Relaxed structures: Cmce BaB2Se6(001) on Pnma MoO3(100)

2 cells of BaB2Se6(001) on 6 of MoO3(100), with [010] along [001]; the film is strained by +1.4% and −2.0% in the plane and +0.5% along its normal. The learned potential PET-MAD placed the film on the substrate, for up to three pairs of terminations. DFT then relaxed up to 6 Å on each side of the interface, with the rest of the substrate held and the rest of the film rigid, and the same atoms of each slab alone.

The interface (16 B, 8 Ba, 36 Mo, 108 O and 48 Se atoms), relaxed in r2SCAN+rVV10:
216
Lattice="0 7.8029 0 -11.0606 0 0 0 0 53.76" pbc="T T F"
O -10.141 0.112 6.676
O -6.455 0.112 6.676
O -2.768 0.112 6.676
O -10.141 4.014 6.676
O -6.455 4.014 6.676
O -2.768 4.014 6.676
Mo -10.141 0.282 8.333
Mo -6.454 0.282 8.333
Mo -2.768 0.282 8.333
Mo -10.141 4.184 8.333
Mo -6.454 4.184 8.333
Mo -2.768 4.184 8.333
O -10.143 2.015 8.549
O -6.456 2.015 8.549
O -2.769 2.015 8.549
O -10.143 5.917 8.549
O -6.456 5.917 8.549
O -2.769 5.917 8.549
O -8.299 3.886 8.874
O -4.612 3.886 8.874
O -0.925 3.886 8.874
O -8.299 7.787 8.874
O -4.612 7.787 8.874
O -0.925 7.787 8.874
O -10.143 0.001 10.711
O -6.456 0.001 10.711
O -2.77 0.001 10.711
O -10.143 3.903 10.711
O -6.456 3.903 10.711
O -2.77 3.903 10.711
O -8.3 1.88 11.011
O -4.614 1.88 11.011
O -0.927 1.88 11.011
O -8.3 5.781 11.011
O -4.614 5.781 11.011
O -0.927 5.781 11.011
Mo -8.297 3.609 11.238
Mo -4.61 3.609 11.238
Mo -0.923 3.609 11.238
Mo -8.297 7.51 11.238
Mo -4.61 7.51 11.238
Mo -0.923 7.51 11.238
O -8.296 3.767 12.903
O -4.609 3.767 12.903
O -0.922 3.767 12.903
O -8.296 7.669 12.903
O -4.609 7.669 12.903
O -0.922 7.669 12.903
O -10.139 1.817 13.498
O -6.452 1.817 13.498
O -2.765 1.817 13.498
O -10.139 5.718 13.498
O -6.452 5.718 13.498
O -2.765 5.718 13.498
Mo -10.139 1.651 15.164
Mo -6.452 1.651 15.164
Mo -2.765 1.651 15.164
Mo -10.139 5.553 15.164
Mo -6.452 5.553 15.164
Mo -2.765 5.553 15.164
O -10.139 3.819 15.386
O -6.452 3.819 15.386
O -2.765 3.819 15.386
O -10.139 7.721 15.386
O -6.452 7.721 15.386
O -2.765 7.721 15.386
O -8.296 1.95 15.695
O -4.609 1.95 15.695
O -0.922 1.95 15.695
O -8.296 5.852 15.695
O -4.609 5.852 15.695
O -0.922 5.852 15.695
O -10.139 1.951 17.515
O -6.452 1.951 17.515
O -2.765 1.951 17.515
O -10.139 5.853 17.515
O -6.452 5.853 17.515
O -2.765 5.853 17.515
O -8.296 0.082 17.823
O -4.609 0.082 17.823
O -0.922 0.082 17.823
O -8.296 3.984 17.823
O -4.609 3.984 17.823
O -0.922 3.984 17.823
Mo -8.296 2.25 18.045
Mo -4.609 2.25 18.045
Mo -0.922 2.25 18.045
Mo -8.296 6.152 18.045
Mo -4.609 6.152 18.045
Mo -0.922 6.152 18.045
O -8.296 2.085 19.712
O -4.609 2.085 19.712
O -0.922 2.085 19.712
O -8.296 5.986 19.712
O -4.609 5.986 19.712
O -0.922 5.986 19.712
O -10.139 0.134 20.306
O -6.452 0.134 20.306
O -2.765 0.134 20.306
O -10.139 4.035 20.306
O -6.452 4.035 20.306
O -2.765 4.035 20.306
Mo -10.144 0.299 21.967
Mo -6.46 0.3 21.968
Mo -2.78 0.302 21.967
Mo -10.132 4.201 21.968
Mo -6.448 4.201 21.967
Mo -2.751 4.204 21.967
O -10.13 2.03 22.188
O -6.451 2.032 22.192
O -2.782 2.033 22.183
O -10.141 5.933 22.192
O -6.462 5.931 22.188
O -2.749 5.934 22.183
O -8.305 0.008 22.514
O -0.928 0.022 22.506
O -8.287 3.909 22.514
O -4.603 3.923 22.507
O -0.909 3.888 22.49
O -4.622 7.789 22.49
O -10.133 3.884 24.312
O -2.733 3.888 24.282
O -6.459 7.785 24.312
O -2.798 7.79 24.281
O -10.155 0.001 24.362
O -6.438 3.903 24.361
O -4.617 1.855 24.58
O -0.913 5.756 24.579
O -8.284 1.884 24.665
O -0.928 1.864 24.702
O -8.308 5.786 24.665
O -4.604 5.765 24.7
Mo -4.569 3.586 24.822
Mo -0.963 7.487 24.823
Mo -8.28 3.626 24.862
Mo -0.899 3.607 24.861
Mo -8.312 7.527 24.861
Mo -4.633 7.508 24.861
O -4.386 3.683 26.482
O -8.328 3.818 26.523
O -0.87 3.827 26.525
O -1.149 7.58 26.482
O -8.263 7.718 26.523
O -4.662 7.727 26.524
Se -10.961 0.948 28.824
Se -5.641 4.851 28.825
Se -3.318 2.482 29.046
Se -2.226 6.383 29.043
Se -7.769 2.449 29.197
Se -8.83 6.351 29.196
B -1.26 0.059 30.081
B -4.282 3.963 30.083
B -9.769 0.049 30.216
B -6.834 3.953 30.216
Ba -5.519 0.05 30.279
Ba -0.023 3.952 30.271
Se -2.442 1.444 31
Se -3.097 5.347 31
Se -8.567 1.386 31.161
Se -8.039 5.286 31.162
Se -5.485 3.216 31.618
Se -0.058 7.114 31.616
Se -0.007 3.028 33.823
Se -5.537 6.93 33.823
Se -7.859 1.36 34.293
Se -3.236 1.35 34.299
Se -8.767 5.251 34.299
Se -2.328 5.261 34.293
B -9.816 3.819 35.278
Ba -5.548 3.818 35.272
B -1.278 3.818 35.263
B -6.808 7.72 35.263
B -4.285 7.72 35.278
Ba -0.017 7.72 35.272
Se -8.755 2.384 36.248
Se -2.338 2.393 36.239
Se -7.868 6.294 36.239
Se -3.224 6.286 36.248
Se -5.559 0.702 36.722
Se -0.028 4.604 36.722
Se -0.026 0.707 38.992
Se -5.556 4.608 38.992
Se -7.874 2.397 39.472
Se -3.222 2.389 39.467
Se -8.753 6.291 39.467
Se -2.344 6.299 39.472
B -6.81 3.822 40.447
B -4.285 3.823 40.437
Ba -0.026 3.823 40.442
B -9.815 7.725 40.437
Ba -5.557 7.724 40.442
B -1.28 7.723 40.447
Se -8.763 1.356 41.417
Se -2.33 1.359 41.42
Se -7.861 5.26 41.42
Se -3.233 5.257 41.417
Se -5.541 3.03 41.888
Se -0.011 6.932 41.888
Se -0.02 3.248 44.106
Se -5.55 7.149 44.106
Se -8.007 1.373 44.695
Se -3.099 1.376 44.695
Se -8.629 5.277 44.695
Se -2.476 5.275 44.695
Ba -5.553 3.881 45.306
Ba -0.022 7.783 45.306
B -6.807 0.024 45.625
B -4.294 0.024 45.626
B -9.824 3.925 45.626
B -1.277 3.925 45.625
Se -8.934 2.406 46.632
Se -2.17 2.409 46.629
Se -7.7 6.31 46.629
Se -3.404 6.308 46.632
Se -5.549 0.879 47.009
Se -0.019 4.781 47.009

The strained slab of Cmce BaB2Se6(001) alone (16 B, 8 Ba and 48 Se atoms), relaxed in r2SCAN+rVV10:
72
Lattice="0 7.8029 0 -11.0606 0 0 0 0 32" pbc="T T F"
Se -0.026 0.75 6.874
Se -5.557 4.651 6.873
Se -7.727 2.275 7.234
Se -3.384 2.278 7.238
Se -8.917 6.177 7.235
Se -2.199 6.18 7.237
B -6.811 3.782 8.25
B -4.303 3.783 8.252
B -9.833 7.683 8.251
B -1.28 7.685 8.252
Ba -0.027 3.745 8.536
Ba -5.555 7.646 8.535
Se -8.642 1.243 9.176
Se -2.471 1.244 9.179
Se -8.002 5.144 9.177
Se -3.113 5.146 9.178
Se -5.558 3.064 9.759
Se -0.026 6.966 9.76
Se -0.019 2.893 11.968
Se -5.55 6.795 11.968
Se -7.871 1.225 12.438
Se -3.249 1.215 12.444
Se -8.779 5.117 12.444
Se -2.341 5.126 12.438
B -9.828 3.684 13.423
Ba -5.56 3.683 13.417
B -1.291 3.684 13.408
B -6.821 7.585 13.408
B -4.298 7.585 13.423
Ba -0.03 7.585 13.417
Se -8.767 2.249 14.393
Se -2.35 2.258 14.384
Se -7.881 6.16 14.384
Se -3.237 6.151 14.393
Se -5.571 0.567 14.867
Se -0.041 4.469 14.867
Se -0.038 0.572 17.137
Se -5.569 4.474 17.137
Se -7.887 2.262 17.617
Se -3.235 2.255 17.612
Se -8.765 6.156 17.612
Se -2.356 6.164 17.617
B -6.822 3.687 18.592
B -4.297 3.688 18.582
Ba -0.039 3.688 18.587
B -9.828 7.59 18.582
Ba -5.569 7.59 18.587
B -1.292 7.589 18.592
Se -8.776 1.221 19.562
Se -2.343 1.224 19.565
Se -7.873 5.125 19.565
Se -3.245 5.122 19.562
Se -5.554 2.895 20.033
Se -0.023 6.797 20.033
Se -0.033 3.113 22.252
Se -5.563 7.015 22.252
Se -8.019 1.238 22.84
Se -3.112 1.241 22.84
Se -8.642 5.142 22.84
Se -2.489 5.14 22.84
Ba -5.565 3.746 23.451
Ba -0.035 7.648 23.451
B -9.837 3.79 23.771
B -1.289 3.79 23.77
B -6.819 7.692 23.77
B -4.306 7.692 23.771
Se -8.947 2.271 24.777
Se -2.183 2.274 24.775
Se -7.713 6.175 24.775
Se -3.416 6.173 24.777
Se -5.562 0.744 25.154
Se -0.032 4.646 25.154
